Relaxed structures from a DFT study of these cases:
- a Si vacancy with added H near the interface of SiO2 on Si(001) (model 3)
- a Si vacancy near the interface of SiO2 on Si(001) (model 3)

They can include metastable forms and reference structures, such as a clean host or a free molecule. Learned potentials proposed many of the starting structures, and made any amorphous part.

A periodic cell (H7O69Si132, charge -1), relaxed in HSE06:
208
Lattice="10.8886 0 0 0 10.8886 0 0.5359 0.1607 30.0152" pbc="T T T"
O 2.782 8.205 0.176
O 8.278 2.722 0.281
Si 1.633 7.109 0.63
Si 3.906 9.325 0.644
Si 1.263 1.303 0.74
Si 4.383 4.117 0.658
Si 7.216 1.574 0.807
Si 7.431 7.397 0.802
Si 9.126 9.117 0.766
Si 9.392 3.788 0.868
Si 2.793 5.421 1.865
Si 2.792 0.038 1.993
Si 8.282 5.533 2.005
Si 0.061 8.212 1.995
Si 5.545 8.222 1.965
Si 5.636 2.778 2.088
Si 8.269 10.854 2.119
Si 10.893 2.621 2.198
Si 1.449 4.1 3.335
Si 4.18 6.777 3.278
Si 4.181 1.398 3.356
Si 6.926 4.186 3.429
Si 9.672 6.807 3.406
Si 1.415 9.579 3.372
Si 6.802 9.582 3.429
Si 9.587 1.28 3.544
Si 2.809 8.16 4.649
Si 2.805 2.755 4.714
Si 8.23 8.183 4.714
Si 5.489 0.054 4.784
Si 8.237 2.752 4.768
Si 0.12 5.443 4.753
Si 5.494 5.488 4.753
Si 0.097 10.858 4.84
Si 1.448 1.398 6.11
Si 6.865 1.415 6.126
Si 4.138 4.116 6.11
Si 9.617 4.092 6.102
Si 1.472 6.829 6.08
Si 6.863 6.849 6.102
Si 4.124 9.528 6.069
Si 9.575 9.513 6.136
Si 8.225 5.453 7.426
Si 10.967 8.152 7.446
Si 2.787 10.892 7.438
Si 10.946 2.729 7.47
Si 5.507 2.767 7.466
Si 2.778 5.473 7.488
Si 5.499 8.216 7.465
Si 8.23 10.925 7.473
Si 4.147 1.375 8.773
Si 1.371 4.104 8.829
Si 6.888 4.107 8.827
Si 4.157 6.84 8.839
Si 9.587 6.796 8.779
Si 1.414 9.545 8.799
Si 6.848 9.598 8.835
Si 9.595 1.377 8.863
Si 2.763 2.711 10.097
Si 8.245 8.189 10.099
Si 5.498 0.103 10.201
Si 8.221 2.743 10.226
Si 10.845 5.421 10.199
Si 5.54 5.475 10.177
Si 2.766 8.21 10.176
Si 10.964 10.883 10.198
Si 4.112 4.072 11.42
Si 1.459 1.374 11.521
Si 1.335 6.821 11.456
Si 6.932 6.863 11.504
Si 9.554 9.519 11.516
Si 4.121 9.627 11.517
Si 6.812 1.479 11.635
Si 9.483 4.111 11.675
Si 2.75 5.455 12.694
Si 5.539 8.252 12.756
Si 11.007 2.732 12.868
Si 10.87 8.101 12.877
Si 8.16 10.851 12.864
Si 2.823 0.069 12.963
Si 5.409 2.908 12.985
Si 8.059 5.501 13.084
Si 4.333 6.65 13.912
Si 9.689 1.216 14.087
Si 1.508 9.357 14.119
Si 1.604 4.046 14.168
Si 5.995 4.861 14.342
Si 6.865 9.455 14.288
Si 4.215 1.424 14.387
Si 9.61 6.74 14.391
H 7.62 3.442 15.149
Si 3.004 8.032 15.38
Si 10.957 10.64 15.421
Si 0.314 5.367 15.575
Si 8.61 2.477 15.712
Si 3.258 3.154 15.686
Si 8.094 7.989 15.727
Si 5.634 10.912 15.69
O 1.084 0.76 16.221
Si 4.86 4.893 16.557
Si 10.302 3.62 16.826
Si 2.051 6.464 16.819
Si 4.094 9.523 16.809
Si 9.405 9.549 16.86
Si 7.394 1.004 17.042
O 2.527 2.658 17.121
Si 1.033 2.018 17.235
O 3.466 5.669 17.162
Si 6.69 6.829 17.327
H 3.053 10.358 17.47
O 8.416 10.694 17.516
O 5.462 3.904 17.713
O 10.23 8.819 18.072
H 9.919 3.999 18.197
O 1.275 6.97 18.185
O 6.95 1.85 18.374
Si 5.411 8.453 18.392
O 0.597 1.359 18.655
Si 6.492 3.346 18.807
O 9.645 6.372 18.916
Si 10.795 7.523 18.864
O 7.754 4.348 19.023
Si 8.061 5.965 19.131
O 5.995 9.769 19.225
O 4.675 7.549 19.567
Si 11.016 1.221 20.178
O 5.705 3.226 20.203
O 11.184 8.055 20.35
O 9.407 1.101 20.452
O 4.734 0.801 20.679
O 7.817 6.31 20.73
Si 5.688 10.389 20.683
O 0.764 10.714 20.729
O 0.621 2.554 20.919
O 3.221 2.896 21.016
Si 4.723 2.354 21.125
Si 4.577 7.697 21.167
Si 10.99 9.348 21.297
O 7.092 10.856 21.317
Si 8.661 0.154 21.546
O 1.628 4.934 21.508
O 9.397 9.602 21.498
O 3.077 7.264 21.594
O 4.941 9.234 21.558
Si 1.808 3.313 21.681
O 5.588 6.725 21.965
Si 7.073 6.129 22.15
Si 2.381 6.054 22.398
O 5.279 2.528 22.64
O 7.01 4.574 22.621
O 0.772 9.075 22.735
O 8.833 0.791 23.022
O 1.662 2.816 23.206
O 3.542 5.226 23.163
O 7.774 6.959 23.362
Si 6.251 3.465 23.524
O 1.401 6.665 23.524
H 2.108 3.28 23.917
Si 0.693 8.047 23.964
O 7.282 2.5 24.304
O 10.067 7.712 24.337
Si 8.156 1.149 24.433
O 5.378 4.235 24.659
Si 4.004 5.071 24.687
Si 8.607 7.205 24.721
O 7.229 10.79 24.939
O 1.396 8.699 25.246
O 2.797 4.229 25.382
O 4.184 6.522 25.351
O 9.37 1.439 25.463
O 8.706 5.8 25.539
O 7.969 8.355 25.681
O 5.461 8.829 25.764
Si 6.91 9.554 25.942
H 2.89 10.61 25.953
O 0.775 2.707 26.178
Si 4.584 7.641 26.447
Si 2.171 9.433 26.452
Si 10.17 2.221 26.615
Si 2.05 3.572 26.653
O 9.35 3.582 26.974
Si 8.967 5.161 27
O 3.248 8.344 27.035
O 3.123 2.607 27.371
O 5.292 4.153 27.447
O 6.933 10.188 27.443
O 1.632 4.761 27.65
O 5.424 6.836 27.586
O 1.105 9.922 27.574
O 10.186 5.997 27.692
O 10.352 1.153 27.828
O 5.377 1.446 27.765
O 7.611 5.334 27.858
Si 4.574 2.817 28.04
Si 6.032 5.436 28.136
Si 6.146 0.224 28.515
Si 0.562 5.517 28.59
Si 11.029 10.758 28.568
O 9.924 9.752 29.207
O 1.348 6.723 29.32
O 5.084 10.187 29.318
H 7.684 7.309 29.385
O 7.188 0.922 29.521
O 4.411 3.116 29.621
O 10.866 4.463 29.653
O 5.768 5.344 29.737
H 2.357 2.43 29.809
O 0.962 0.38 29.855

A periodic cell (H7O69Si132, charge -2, net moment 1 μB), relaxed in HSE06:
208
Lattice="10.8886 0 0 0 10.8886 0 0.5359 0.1607 30.0152" pbc="T T T"
O 2.806 8.186 0.175
O 8.305 2.702 0.276
Si 1.655 7.094 0.639
Si 1.282 1.287 0.749
Si 4.399 4.118 0.659
Si 3.926 9.308 0.656
Si 7.237 1.559 0.804
Si 7.452 7.381 0.816
Si 9.143 9.106 0.779
Si 9.416 3.772 0.868
Si 2.817 5.411 1.882
Si 2.812 0.02 2.002
Si 8.311 5.513 2.011
Si 0.084 8.198 2.001
Si 5.566 8.208 1.98
Si 5.659 2.765 2.079
Si 8.286 10.843 2.129
Si 10.916 2.609 2.205
Si 1.476 4.082 3.349
Si 4.209 6.763 3.301
Si 4.21 1.381 3.357
Si 6.961 4.155 3.432
Si 9.702 6.786 3.412
Si 1.441 9.558 3.384
Si 6.828 9.565 3.443
Si 9.613 1.264 3.554
Si 2.839 2.733 4.722
Si 2.832 8.145 4.675
Si 8.261 8.161 4.723
Si 5.515 0.041 4.796
Si 8.269 2.73 4.794
Si 0.147 5.425 4.768
Si 5.535 5.459 4.756
Si 0.125 10.839 4.849
Si 1.484 1.372 6.119
Si 4.179 4.094 6.114
Si 9.657 4.07 6.128
Si 1.495 6.808 6.104
Si 6.91 6.811 6.108
Si 4.157 9.515 6.091
Si 9.607 9.488 6.146
Si 6.895 1.386 6.151
Si 11.003 2.708 7.49
Si 5.542 2.753 7.484
Si 2.819 5.447 7.492
Si 8.274 5.434 7.461
Si 10.987 8.132 7.476
Si 5.534 8.17 7.456
Si 2.818 10.881 7.466
Si 8.262 10.884 7.494
Si 4.175 1.377 8.803
Si 4.191 6.813 8.846
Si 9.636 6.77 8.842
Si 1.447 9.519 8.823
Si 6.884 9.516 8.837
Si 9.631 1.358 8.861
Si 1.444 4.08 8.854
Si 6.923 4.092 8.851
Si 2.848 2.741 10.181
Si 8.271 2.722 10.225
Si 10.934 5.385 10.235
Si 5.559 5.457 10.2
Si 8.241 8.114 10.175
Si 2.804 8.175 10.196
Si 5.531 10.926 10.151
Si 10.995 10.867 10.206
Si 1.494 1.368 11.525
Si 6.819 1.409 11.546
Si 1.46 6.75 11.533
Si 9.597 9.474 11.516
Si 4.147 9.616 11.512
Si 4.263 4.04 11.555
Si 6.918 6.773 11.611
Si 9.5 4.135 11.677
Si 11.02 2.746 12.835
Si 5.537 8.257 12.792
Si 8.186 10.856 12.8
Si 2.924 5.453 12.873
Si 10.898 8.034 12.861
Si 2.855 0.074 12.961
Si 5.769 2.949 13.001
Si 7.907 5.287 13.2
Si 9.616 1.308 14.047
Si 1.404 9.431 14.087
Si 1.574 4.047 14.197
Si 4.285 6.916 14.198
Si 6.883 9.517 14.249
Si 4.329 1.485 14.258
Si 9.55 6.689 14.297
H 7.558 3.569 15.164
Si 6 5.788 15.374
Si 10.888 10.749 15.364
Si 2.808 8.212 15.483
Si 11.119 5.392 15.552
Si 8.254 8.165 15.629
Si 5.612 10.944 15.643
Si 8.533 2.569 15.666
Si 3.142 2.984 15.656
O 1.081 0.837 16.115
Si 4.4 4.679 16.613
Si 10.25 3.64 16.826
Si 1.869 6.536 16.82
Si 4.027 9.658 16.838
Si 9.422 9.71 16.864
Si 7.329 1.081 16.976
Si 0.962 2.01 17.215
O 2.489 2.558 17.161
O 3.171 5.627 17.237
Si 6.862 7.127 17.22
O 8.36 10.8 17.511
H 3.135 10.572 17.604
O 5.161 4.039 17.924
O 10.129 8.94 18.139
H 9.877 4.011 18.207
O 1.154 7.072 18.203
O 6.802 1.961 18.263
Si 5.387 8.549 18.343
O 0.47 1.276 18.587
Si 6.355 3.424 18.788
O 7.623 4.442 18.897
O 9.581 6.435 18.928
Si 10.693 7.62 18.884
Si 7.995 6.032 19.065
O 5.98 9.836 19.221
O 4.751 7.567 19.526
Si 10.963 1.24 20.134
O 5.766 3.22 20.278
O 11.098 8.105 20.388
O 9.363 1.155 20.469
O 4.691 0.827 20.713
O 7.732 6.327 20.679
Si 5.659 10.426 20.682
O 0.719 10.763 20.745
O 0.631 2.596 20.788
O 3.229 2.951 21.014
Si 4.582 7.712 21.121
Si 4.719 2.381 21.153
Si 10.944 9.405 21.324
O 7.051 10.902 21.34
O 1.605 4.969 21.451
O 3.071 7.275 21.514
O 4.918 9.25 21.534
Si 8.617 0.218 21.566
Si 1.782 3.348 21.61
O 9.357 9.668 21.555
O 5.56 6.751 21.978
Si 7.044 6.141 22.124
Si 2.363 6.086 22.336
O 6.988 4.59 22.616
O 5.241 2.547 22.684
O 0.755 9.142 22.753
O 8.786 0.876 23.033
O 1.572 2.848 23.13
O 3.504 5.257 23.134
O 7.782 6.958 23.329
Si 6.223 3.5 23.539
O 1.383 6.708 23.457
H 2.027 3.286 23.852
Si 0.685 8.074 23.947
O 10.061 7.731 24.322
O 7.243 2.546 24.352
Si 8.117 1.191 24.455
O 5.351 4.301 24.651
Si 3.957 5.102 24.661
Si 8.601 7.216 24.694
O 7.197 10.816 24.937
O 1.398 8.682 25.246
O 2.767 4.228 25.345
O 4.114 6.55 25.342
O 9.338 1.454 25.485
O 8.715 5.823 25.531
O 7.952 8.373 25.641
O 5.445 8.832 25.752
Si 6.891 9.564 25.927
H 2.869 10.615 25.934
O 0.771 2.694 26.174
Si 4.562 7.648 26.439
Si 2.158 9.439 26.448
Si 10.162 2.229 26.627
Si 2.046 3.571 26.634
O 9.36 3.604 26.971
Si 8.975 5.184 26.995
O 3.244 8.368 27.047
O 3.133 2.62 27.347
O 5.312 4.142 27.436
O 6.926 10.184 27.432
O 1.628 4.765 27.624
O 5.41 6.825 27.558
O 1.087 9.933 27.558
O 10.194 6.012 27.697
O 10.344 1.161 27.837
O 5.37 1.436 27.774
O 7.613 5.354 27.84
Si 4.579 2.818 28.037
Si 6.032 5.436 28.124
Si 6.152 0.217 28.52
Si 0.571 5.513 28.589
Si 11.024 10.762 28.575
O 9.928 9.75 29.214
O 1.372 6.705 29.323
O 5.103 10.173 29.326
H 7.704 7.297 29.398
O 7.21 0.915 29.508
O 4.41 3.129 29.612
O 10.879 4.445 29.636
O 5.771 5.347 29.722
O 0.976 0.377 29.848
H 2.381 2.407 29.813

A periodic cell (H7O69Si132, charge -1), relaxed in HSE06:
208
Lattice="10.8886 0 0 0 10.8886 0 0.5359 0.1607 30.0152" pbc="T T T"
O 2.857 8.137 0.189
O 8.353 2.661 0.286
Si 1.332 1.224 0.746
Si 4.445 4.092 0.658
Si 1.703 7.05 0.652
Si 3.967 9.263 0.671
Si 7.276 1.525 0.808
Si 7.507 7.328 0.817
Si 9.186 9.066 0.778
Si 9.475 3.722 0.869
Si 2.869 5.37 1.894
Si 8.372 5.463 2.013
Si 0.132 8.157 2.004
Si 5.621 8.155 1.975
Si 2.856 10.853 2.017
Si 5.706 2.729 2.083
Si 8.328 10.797 2.126
Si 0.085 2.554 2.201
Si 1.537 4.021 3.347
Si 4.272 6.709 3.304
Si 4.266 1.326 3.357
Si 7.032 4.097 3.435
Si 9.765 6.732 3.414
Si 1.497 9.498 3.395
Si 6.884 9.505 3.44
Si 9.672 1.204 3.545
Si 2.898 2.675 4.723
Si 2.897 8.085 4.679
Si 8.32 8.101 4.719
Si 8.34 2.663 4.797
Si 0.213 5.364 4.765
Si 5.606 5.4 4.751
Si 0.18 10.783 4.847
Si 5.572 10.865 4.793
Si 1.544 1.308 6.116
Si 6.962 1.309 6.144
Si 4.26 4.024 6.102
Si 9.74 3.999 6.129
Si 1.57 6.736 6.103
Si 6.979 6.744 6.108
Si 4.225 9.447 6.097
Si 9.67 9.426 6.137
Si 8.344 5.354 7.447
Si 0.199 2.644 7.508
Si 5.612 2.674 7.475
Si 2.918 5.379 7.481
Si 0.165 8.067 7.453
Si 5.603 8.093 7.463
Si 2.882 10.819 7.458
Si 8.322 10.804 7.493
Si 4.25 1.299 8.799
Si 9.679 1.294 8.848
Si 6.989 4.013 8.838
Si 9.712 6.692 8.806
Si 6.959 9.419 8.847
Si 1.51 9.451 8.799
Si 1.592 3.997 8.855
Si 4.273 6.73 8.867
Si 5.584 10.826 10.139
Si 2.991 2.665 10.235
Si 8.319 2.653 10.228
Si 0.19 5.344 10.158
Si 5.652 5.356 10.226
Si 8.305 7.981 10.175
Si 2.87 8.112 10.177
Si 11.048 10.8 10.162
Si 9.672 9.37 11.442
Si 1.57 1.273 11.478
Si 6.884 1.28 11.54
Si 9.712 4.047 11.55
Si 1.554 6.687 11.52
Si 4.225 9.505 11.516
Si 4.429 3.964 11.672
Si 7.035 6.596 11.666
Si 8.255 10.709 12.72
Si 11.112 2.645 12.782
Si 10.978 8.003 12.813
Si 5.615 8.121 12.79
Si 2.987 5.379 12.883
Si 2.863 10.858 12.923
Si 8.342 5.143 13.139
Si 5.786 2.613 13.178
Si 9.536 1.323 13.909
Si 1.383 9.435 14.081
Si 1.548 4.052 14.163
Si 4.23 6.919 14.206
Si 6.858 9.492 14.202
Si 9.623 6.754 14.282
Si 4.138 1.379 14.356
Si 8.001 2.864 14.803
H 6.622 5.067 15.213
Si 10.804 10.784 15.285
Si 11.059 5.378 15.511
Si 2.744 8.187 15.507
Si 8.204 8.175 15.601
Si 5.517 10.869 15.603
Si 2.961 2.997 15.739
Si 5.605 5.957 15.842
O 0.948 0.862 16.109
Si 9.787 3.62 16.343
Si 7.206 1.328 16.576
Si 1.689 6.564 16.849
Si 9.293 9.838 16.769
Si 4.094 4.66 16.933
Si 3.949 9.647 16.876
O 8.319 0.232 17.144
Si 0.572 2.099 17.089
O 2.076 2.731 17.155
Si 6.852 7.288 17.324
O 2.866 5.614 17.481
H 3.042 10.633 17.526
H 9.234 4.018 17.656
O 6.775 2.219 17.886
O 0.936 7.325 18.076
O 4.889 4.053 18.223
O 9.837 9.113 18.156
Si 5.335 8.663 18.43
O 10.946 1.454 18.486
Si 6.272 3.45 18.789
Si 10.498 7.793 18.845
O 7.453 4.558 18.934
O 9.48 6.524 18.901
Si 7.912 6.111 19.131
O 5.909 9.947 19.297
O 4.78 7.608 19.581
Si 10.818 1.373 20.079
O 5.89 2.947 20.27
O 10.967 8.234 20.332
O 9.26 1.335 20.565
O 0.667 2.678 20.648
O 0.6 10.874 20.613
O 7.723 6.39 20.742
Si 5.597 10.466 20.795
O 4.536 0.788 20.871
O 3.278 3.069 20.939
Si 4.7 2.367 21.183
Si 4.586 7.714 21.182
Si 10.86 9.535 21.275
O 6.974 0.132 21.413
O 1.584 5.025 21.403
Si 1.8 3.405 21.519
O 3.058 7.313 21.514
Si 8.543 0.343 21.633
O 4.957 9.23 21.63
O 9.282 9.798 21.551
O 5.532 6.713 22.024
Si 7.035 6.15 22.185
Si 2.31 6.135 22.321
O 7 4.586 22.632
O 5.192 2.609 22.709
O 0.717 9.253 22.675
O 1.581 2.843 23.016
O 8.742 0.946 23.111
O 3.421 5.299 23.147
O 1.297 6.793 23.384
O 7.767 6.968 23.381
Si 6.194 3.533 23.571
H 2.029 3.251 23.76
Si 0.656 8.187 23.882
O 10.032 7.879 24.295
O 7.167 2.567 24.425
Si 8.055 1.22 24.533
O 5.326 4.384 24.643
Si 3.901 5.127 24.663
Si 8.623 7.265 24.718
O 7.146 10.822 24.968
O 1.431 8.777 25.154
O 2.749 4.187 25.323
O 4.029 6.564 25.365
O 8.828 5.874 25.541
O 9.266 1.467 25.573
O 7.936 8.379 25.68
O 5.422 8.819 25.773
Si 6.862 9.559 25.953
H 2.891 10.667 25.958
O 0.757 2.661 26.18
Si 2.151 9.486 26.414
Si 4.513 7.652 26.457
Si 2.032 3.549 26.622
Si 10.147 2.24 26.674
O 9.383 3.639 27.005
Si 8.997 5.219 27.012
O 3.199 8.396 27.044
O 3.124 2.619 27.361
O 5.311 4.126 27.433
O 1.044 9.953 27.5
O 6.92 10.168 27.457
O 1.607 4.767 27.58
O 5.349 6.813 27.574
O 5.364 1.419 27.786
O 7.592 5.393 27.781
O 10.185 6.03 27.784
O 10.338 1.183 27.896
Si 4.577 2.806 28.039
Si 6.02 5.433 28.109
Si 6.153 0.209 28.536
Si 0.592 5.491 28.603
Si 11.029 10.757 28.574
O 9.951 9.728 29.22
O 1.423 6.659 29.343
H 7.765 7.237 29.401
O 5.118 10.16 29.352
O 7.223 0.906 29.513
O 4.433 3.113 29.619
O 10.943 4.391 29.643
O 5.807 5.322 29.717
O 1.022 0.323 29.841
H 2.448 2.34 29.82

A periodic cell (H7O69Si132, net moment 1 μB), relaxed in HSE06:
208
Lattice="10.8886 0 0 0 10.8886 0 0.5359 0.1607 30.0152" pbc="T T T"
O 2.776 8.194 0.188
O 8.274 2.713 0.287
Si 1.628 7.097 0.637
Si 1.252 1.288 0.747
Si 4.367 4.106 0.664
Si 3.896 9.316 0.654
Si 7.209 1.569 0.811
Si 7.42 7.385 0.801
Si 9.115 9.105 0.762
Si 9.394 3.776 0.869
Si 2.783 5.41 1.874
Si 2.782 0.027 2.001
Si 8.275 5.521 2.002
Si 0.049 8.201 1.994
Si 5.538 8.21 1.968
Si 5.625 2.767 2.091
Si 8.26 10.842 2.117
Si 10.888 2.611 2.204
Si 1.439 4.089 3.341
Si 4.171 6.766 3.28
Si 4.171 1.386 3.359
Si 6.917 4.176 3.428
Si 9.662 6.796 3.404
Si 1.402 9.566 3.373
Si 6.793 9.571 3.428
Si 9.577 1.266 3.543
Si 2.797 8.147 4.648
Si 2.794 2.74 4.715
Si 8.219 8.171 4.712
Si 5.478 0.041 4.783
Si 8.226 2.739 4.765
Si 0.106 5.43 4.753
Si 5.483 5.478 4.753
Si 10.973 10.844 4.841
Si 1.434 1.383 6.11
Si 6.853 1.401 6.123
Si 4.125 4.103 6.106
Si 9.603 4.078 6.099
Si 1.46 6.816 6.077
Si 6.852 6.839 6.1
Si 4.112 9.514 6.066
Si 9.562 9.5 6.135
Si 8.209 5.438 7.42
Si 10.954 8.136 7.44
Si 2.773 10.875 7.432
Si 10.929 2.714 7.468
Si 5.495 2.755 7.459
Si 2.762 5.456 7.484
Si 5.486 8.204 7.462
Si 8.216 10.911 7.472
Si 4.133 1.363 8.76
Si 1.351 4.089 8.827
Si 6.872 4.094 8.822
Si 4.146 6.819 8.828
Si 9.572 6.78 8.77
Si 1.402 9.526 8.791
Si 6.834 9.585 8.836
Si 9.576 1.365 8.862
Si 2.748 2.693 10.085
Si 8.235 8.17 10.092
Si 5.483 0.101 10.193
Si 8.198 2.733 10.226
Si 10.818 5.405 10.198
Si 5.524 5.457 10.174
Si 2.754 8.184 10.16
Si 10.949 10.864 10.185
Si 4.09 4.053 11.412
Si 1.32 6.799 11.441
Si 1.443 1.356 11.503
Si 6.919 6.847 11.498
Si 9.539 9.504 11.502
Si 4.109 9.607 11.485
Si 6.787 1.479 11.64
Si 9.452 4.096 11.685
Si 2.722 5.426 12.687
Si 5.534 8.253 12.731
Si 10.982 2.703 12.85
Si 8.144 10.842 12.841
Si 10.868 8.088 12.853
Si 2.8 10.915 12.927
Si 5.372 2.909 13.005
Si 8.033 5.505 13.11
Si 4.301 6.663 13.864
Si 9.676 1.187 14.068
Si 1.494 9.336 14.112
Si 1.564 4.011 14.161
Si 5.92 4.916 14.335
Si 6.858 9.457 14.27
Si 4.211 1.334 14.353
Si 9.641 6.721 14.373
H 7.605 3.412 15.104
Si 3.004 8.019 15.355
Si 10.968 10.646 15.408
Si 0.306 5.341 15.589
Si 8.601 2.462 15.675
Si 3.117 2.932 15.652
Si 8.21 8.075 15.66
Si 5.648 10.89 15.703
O 1.095 0.798 16.164
Si 4.623 4.558 16.403
Si 10.262 3.606 16.831
Si 2.059 6.448 16.779
Si 4.103 9.489 16.79
Si 9.464 9.6 16.889
Si 7.409 1.022 17.046
O 3.476 5.601 17.03
O 2.472 2.602 17.167
Si 0.965 1.982 17.259
Si 7.094 7.167 17.516
H 3.073 10.313 17.482
O 8.435 10.718 17.543
O 5.557 4.083 17.639
O 10.254 8.779 18.063
H 9.85 3.976 18.194
O 1.368 6.988 18.175
O 6.955 1.947 18.323
Si 5.436 8.515 18.411
O 0.501 1.262 18.629
Si 6.507 3.442 18.773
Si 10.905 7.542 18.892
O 7.766 4.44 19.04
O 9.819 6.331 19.033
O 5.949 9.869 19.204
Si 8.227 6.003 19.252
O 4.762 7.556 19.564
O 5.666 3.306 20.13
Si 10.998 1.255 20.19
O 0.414 8.144 20.341
O 9.399 1.146 20.495
O 4.746 0.867 20.676
Si 5.681 10.448 20.69
O 0.637 2.643 20.791
O 7.94 6.339 20.823
O 0.782 10.795 20.801
O 3.222 2.953 21
Si 4.727 2.426 21.1
Si 4.625 7.72 21.169
Si 11.026 9.4 21.322
O 7.1 10.87 21.312
O 1.64 4.997 21.481
O 4.946 9.271 21.539
O 9.418 9.615 21.456
Si 8.667 0.159 21.565
Si 1.795 3.373 21.632
O 3.128 7.281 21.576
O 5.653 6.765 21.959
Si 7.126 6.166 22.214
Si 2.412 6.088 22.393
O 5.311 2.595 22.596
O 7.051 4.609 22.659
O 0.762 9.111 22.769
O 8.837 0.753 23.053
O 1.589 2.85 23.139
O 3.56 5.241 23.154
O 7.791 7.007 23.425
Si 6.271 3.489 23.535
O 1.44 6.708 23.515
H 2.03 3.277 23.877
Si 0.718 8.07 23.992
O 7.283 2.492 24.293
O 10.105 7.701 24.386
Si 8.148 1.137 24.455
O 5.379 4.238 24.663
Si 3.997 5.065 24.689
Si 8.638 7.224 24.782
O 7.211 10.788 24.957
O 1.435 8.726 25.26
O 2.785 4.208 25.354
O 4.167 6.51 25.369
O 9.355 1.432 25.486
O 8.707 5.806 25.574
O 8.012 8.382 25.735
O 5.483 8.798 25.76
Si 6.913 9.55 25.966
H 2.918 10.63 26.005
O 0.768 2.694 26.162
Si 4.591 7.628 26.458
Si 2.197 9.445 26.484
Si 10.17 2.214 26.628
Si 2.039 3.565 26.637
O 9.358 3.576 26.992
Si 8.965 5.152 27.03
O 3.27 8.348 27.056
O 3.11 2.607 27.366
O 5.281 4.146 27.454
O 6.915 10.186 27.463
O 1.616 4.761 27.625
O 5.433 6.824 27.593
O 1.118 9.915 27.6
O 10.174 5.996 27.727
O 10.364 1.147 27.839
O 5.358 1.44 27.774
O 7.606 5.306 27.884
Si 4.557 2.813 28.045
Si 6.026 5.421 28.15
Si 6.127 0.224 28.528
Si 0.564 5.504 28.596
Si 11.026 10.747 28.582
O 9.912 9.738 29.204
O 1.358 6.704 29.325
O 5.068 10.187 29.334
H 7.669 7.297 29.386
O 7.173 0.923 29.529
O 4.387 3.111 29.626
O 10.883 4.441 29.661
O 5.754 5.334 29.75
H 2.342 2.402 29.8
O 0.936 0.357 29.888
